Relaxed crystal structures

LaI3 (Cmcm), relaxed in r2SCAN+rVV10:
{"group": "Cmcm", "cell": {"a": 4.431, "b": 14.004, "c": 10.072}, "sites": [["La", "4c", 0, 0.243, 0.25], ["I", "4c", 0, 0.5789, 0.25], ["I", "8f", 0, 0.144, 0.5645]]}

Au3F8 (P21/c), relaxed in r2SCAN+D4:
{"group": "P2_1/c", "cell": {"a": 5.201, "b": 10.668, "c": 7.715, "beta": 132.19}, "sites": [["Au", "2a", 0, 0, 0], ["Au", "4e", 0.1373, 0.1799, 0.4544], ["F", "4e", 0.0539, 0.6561, 0.7003], ["F", "4e", 0.171, 0.5972, 0.3546], ["F", "4e", 0.3395, 0.0222, 0.6065], ["F", "4e", 0.4134, 0.2321, 0.2459]]}
